Relaxed crystal structures

Ti2TaIn2C2 (R-3m), relaxed in PBEsol:
{"group": "R-3m", "cell": {"a": 3.162, "c": 36.03}, "sites": [["Ta", "3a", 0, 0, 0], ["C", "6c", 0, 0, 0.297], ["Ti", "6c", 0, 0, 0.3974], ["In", "6c", 0, 0, 0.13]]}

Ti2CN (P4/nmm), relaxed in r2SCAN:
{"group": "P4/nmm", "origin": 2, "cell": {"a": 3.023, "c": 8.581}, "sites": [["Ti", "2c", 0.25, 0.25, 0.1304], ["C", "2c", 0.25, 0.25, 0.372], ["Ti", "2c", 0.25, 0.25, 0.6236], ["N", "2c", 0.25, 0.25, 0.8775]]}

TiVCN (P4/nmm), relaxed in r2SCAN:
{"group": "P4/nmm", "origin": 2, "cell": {"a": 2.961, "c": 8.45}, "sites": [["Ti", "2c", 0.25, 0.25, 0.135], ["C", "2c", 0.25, 0.25, 0.3783], ["V", "2c", 0.25, 0.25, 0.6161], ["N", "2c", 0.25, 0.25, 0.8758]]}

HfTiCN (P4/nmm), relaxed in r2SCAN:
{"group": "P4/nmm", "origin": 2, "cell": {"a": 3.172, "c": 8.803}, "sites": [["Ti", "2c", 0.25, 0.25, 0.1209], ["C", "2c", 0.25, 0.25, 0.3631], ["Hf", "2c", 0.25, 0.25, 0.6321], ["N", "2c", 0.25, 0.25, 0.8844]]}

Ti3C2N (P4/nmm), relaxed in r2SCAN:
{"group": "P4/nmm", "origin": 2, "cell": {"a": 3.038, "c": 12.887}, "sites": [["Ti", "2c", 0.25, 0.25, 0.0859], ["C", "2c", 0.25, 0.25, 0.2464], ["Ti", "2c", 0.25, 0.25, 0.4172], ["C", "2c", 0.25, 0.25, 0.5845], ["Ti", "2c", 0.25, 0.25, 0.749], ["N", "2c", 0.25, 0.25, 0.9187]]}

ScTiCN (P4/nmm), relaxed in r2SCAN:
{"group": "P4/nmm", "origin": 2, "cell": {"a": 3.112, "c": 8.892}, "sites": [["Sc", "2c", 0.25, 0.25, 0.1271], ["C", "2c", 0.25, 0.25, 0.3817], ["Ti", "2c", 0.25, 0.25, 0.6223], ["N", "2c", 0.25, 0.25, 0.8698]]}
